Relaxed structures: Fm-3m LiCl(100) on Pm-3m K3AuO(110)

6 cells of LiCl(100) on 2 of K3AuO(110), with [011] along [1-10]; the film is strained by +2.0% and −3.8% in the plane and +0.7% along its normal. The learned potential PET-MAD placed the film on the substrate, for up to three pairs of terminations. DFT then relaxed up to 6 Å on each side of the interface, with the rest of the substrate held and the rest of the film rigid, and the same atoms of each slab alone.

The interface (12 Au, 48 Cl, 36 K, 48 Li and 12 O atoms), relaxed in r2SCAN+rVV10:
156
Lattice="0 7.3334 0 -10.371 0 0 0 0 56" pbc="T T F"
K -7.783 2.063 7.125
K -2.598 2.063 7.125
O -7.781 0.08 8.519
O -2.595 0.08 8.519
K -10.369 6.961 8.489
K -5.183 6.961 8.489
Au -5.19 3.418 8.764
Au -0.004 3.418 8.764
K -7.781 5.343 10.18
K -2.596 5.343 10.18
K -7.779 1.646 10.569
K -2.593 1.646 10.569
Au -5.186 0 12.195
Au 0 0 12.195
O -7.778 3.667 12.195
K -5.186 3.667 12.195
O -2.593 3.667 12.195
K 0 3.667 12.195
K -7.778 1.833 14.029
K -2.593 1.833 14.029
K -7.778 5.5 14.029
K -2.593 5.5 14.029
O -7.778 0 15.862
K -5.186 0 15.862
O -2.593 0 15.862
K 0 0 15.862
Au -5.186 3.667 15.862
Au 0 3.667 15.862
K -7.778 1.833 17.695
K -2.593 1.833 17.695
K -7.778 5.5 17.695
K -2.593 5.5 17.695
Au -5.186 0 19.529
Au 0 0 19.529
O -7.778 3.667 19.529
K -5.186 3.667 19.529
O -2.593 3.667 19.529
K 0 3.667 19.529
K -7.778 1.833 21.362
K -2.593 1.833 21.362
K -7.778 5.5 21.362
K -2.593 5.5 21.362
K -5.192 0.047 23.126
Au -5.239 3.609 23.129
K -10.364 0.01 23.215
O -2.589 0.018 23.179
Au -10.317 3.599 23.186
O -7.779 7.293 23.288
K -2.626 5.287 24.767
K -7.753 5.275 24.932
K -2.579 1.732 25.171
K -7.785 1.736 25.26
Au -5.197 7.211 26.414
Au -10.342 7.128 26.613
O -2.614 3.813 26.825
K -0.162 3.329 27.258
O -7.742 3.589 27.332
K -5.011 3.187 27.353
K -2.72 5.936 28.085
K -7.626 5.982 28.149
Li -7.746 2.891 28.935
Cl -8.719 1.361 30.529
Cl -5.141 5.403 30.482
Cl -5.224 1.611 30.648
Cl -1.765 1.467 30.742
Cl -8.725 5.11 30.793
Cl -1.733 5.112 30.837
Li -3.544 3.373 30.911
Li -0.023 6.946 30.941
Li -0.018 3.292 31.049
Li -6.826 7.147 31.049
Li -3.611 7.202 31.039
Li -1.767 1.483 33.341
Li -5.271 1.618 33.317
Li -8.639 5.118 33.297
Li -5.273 5.128 33.33
Li -8.634 1.55 33.406
Cl -6.957 3.349 33.417
Cl -0.04 3.3 33.408
Cl -3.505 3.365 33.351
Li -1.766 5.193 33.37
Cl -6.942 7.027 33.372
Cl -3.519 7.024 33.39
Cl -0.019 7.012 33.378
Cl -8.682 1.514 35.933
Cl -5.226 1.514 35.933
Cl -1.768 1.514 35.933
Li -6.954 3.347 35.933
Li -3.497 3.347 35.933
Li -0.04 3.347 35.933
Cl -8.682 5.18 35.933
Cl -5.226 5.18 35.933
Cl -1.768 5.18 35.933
Li -6.954 7.014 35.933
Li -3.497 7.014 35.933
Li -0.04 7.014 35.933
Li -8.682 1.514 38.493
Li -5.226 1.514 38.493
Li -1.768 1.514 38.493
Cl -6.954 3.347 38.493
Cl -3.497 3.347 38.493
Cl -0.04 3.347 38.493
Li -8.682 5.18 38.493
Li -5.226 5.18 38.493
Li -1.768 5.18 38.493
Cl -6.954 7.014 38.493
Cl -3.497 7.014 38.493
Cl -0.04 7.014 38.493
Cl -8.682 1.514 41.052
Cl -5.226 1.514 41.052
Cl -1.768 1.514 41.052
Li -6.954 3.347 41.052
Li -3.497 3.347 41.052
Li -0.04 3.347 41.052
Cl -8.682 5.18 41.052
Cl -5.226 5.18 41.052
Cl -1.768 5.18 41.052
Li -6.954 7.014 41.052
Li -3.497 7.014 41.052
Li -0.04 7.014 41.052
Li -8.682 1.514 43.612
Li -5.226 1.514 43.612
Li -1.768 1.514 43.612
Cl -6.954 3.347 43.612
Cl -3.497 3.347 43.612
Cl -0.04 3.347 43.612
Li -8.682 5.18 43.612
Li -5.226 5.18 43.612
Li -1.768 5.18 43.612
Cl -6.954 7.014 43.612
Cl -3.497 7.014 43.612
Cl -0.04 7.014 43.612
Cl -8.682 1.511 46.143
Cl -5.225 1.511 46.143
Cl -1.768 1.511 46.143
Cl -8.682 5.177 46.143
Cl -5.225 5.177 46.143
Cl -1.768 5.177 46.143
Li -6.946 3.352 46.21
Li -3.489 3.352 46.21
Li -0.032 3.352 46.21
Li -6.946 7.019 46.21
Li -3.489 7.019 46.21
Li -0.032 7.019 46.21
Li -8.68 1.516 48.582
Li -5.223 1.516 48.582
Li -1.766 1.516 48.582
Li -8.68 5.183 48.582
Li -5.223 5.183 48.582
Li -1.766 5.183 48.582
Cl -6.951 3.344 48.76
Cl -3.494 3.344 48.76
Cl -0.037 3.344 48.76
Cl -6.951 7.011 48.76
Cl -3.494 7.011 48.76
Cl -0.037 7.011 48.76

The strained slab of Fm-3m LiCl(100) alone (48 Cl and 48 Li atoms), relaxed in r2SCAN+rVV10:
96
Lattice="0 7.3334 0 -10.371 0 0 0 0 32" pbc="T T F"
Cl -8.699 1.473 7.015
Cl -5.243 1.489 7.011
Cl -1.784 1.478 7.02
Cl -8.695 5.14 7.012
Cl -1.779 5.141 7.012
Cl -5.239 5.157 7.012
Li -6.975 3.316 7.204
Li -3.515 3.333 7.2
Li -0.059 3.314 7.203
Li -6.971 6.988 7.199
Li -3.522 7 7.201
Li -0.058 6.981 7.198
Li -1.783 1.483 9.538
Li -1.786 5.152 9.546
Li -8.697 1.48 9.555
Li -5.238 1.489 9.552
Cl -6.969 3.316 9.63
Cl -3.513 3.315 9.628
Cl -0.057 3.313 9.63
Li -8.699 5.148 9.552
Li -5.243 5.16 9.552
Cl -6.968 6.981 9.63
Cl -3.51 6.981 9.628
Cl -0.055 6.978 9.63
Cl -8.699 1.483 12.162
Cl -5.242 1.483 12.162
Cl -1.785 1.483 12.162
Li -6.97 3.316 12.162
Li -3.513 3.316 12.162
Li -0.056 3.316 12.162
Cl -8.699 5.15 12.162
Cl -5.242 5.15 12.162
Cl -1.785 5.15 12.162
Li -6.97 6.983 12.162
Li -3.513 6.983 12.162
Li -0.056 6.983 12.162
Li -8.699 1.483 14.722
Li -5.242 1.483 14.722
Li -1.785 1.483 14.722
Cl -6.97 3.316 14.722
Cl -3.513 3.316 14.722
Cl -0.056 3.316 14.722
Li -8.699 5.15 14.722
Li -5.242 5.15 14.722
Li -1.785 5.15 14.722
Cl -6.97 6.983 14.722
Cl -3.513 6.983 14.722
Cl -0.056 6.983 14.722
Cl -8.699 1.483 17.282
Cl -5.242 1.483 17.282
Cl -1.785 1.483 17.282
Li -6.97 3.316 17.282
Li -3.513 3.316 17.282
Li -0.056 3.316 17.282
Cl -8.699 5.15 17.282
Cl -5.242 5.15 17.282
Cl -1.785 5.15 17.282
Li -6.97 6.983 17.282
Li -3.513 6.983 17.282
Li -0.056 6.983 17.282
Li -8.699 1.483 19.841
Li -5.242 1.483 19.841
Li -1.785 1.483 19.841
Cl -6.97 3.316 19.841
Cl -3.513 3.316 19.841
Cl -0.056 3.316 19.841
Li -8.699 5.15 19.841
Li -5.242 5.15 19.841
Li -1.785 5.15 19.841
Cl -6.97 6.983 19.841
Cl -3.513 6.983 19.841
Cl -0.056 6.983 19.841
Cl -8.699 1.48 22.372
Cl -5.242 1.48 22.372
Cl -1.785 1.48 22.372
Li -6.962 3.321 22.439
Li -3.505 3.321 22.439
Li -0.048 3.321 22.439
Cl -8.699 5.147 22.372
Cl -5.242 5.147 22.372
Cl -1.785 5.147 22.372
Li -6.962 6.988 22.439
Li -3.505 6.988 22.439
Li -0.048 6.988 22.439
Li -8.696 1.485 24.811
Li -5.239 1.485 24.811
Li -1.782 1.485 24.811
Li -8.696 5.152 24.811
Li -5.239 5.152 24.811
Li -1.782 5.152 24.811
Cl -6.968 3.313 24.989
Cl -3.511 3.313 24.989
Cl -0.054 3.313 24.989
Cl -6.968 6.98 24.989
Cl -3.511 6.98 24.989
Cl -0.054 6.98 24.989
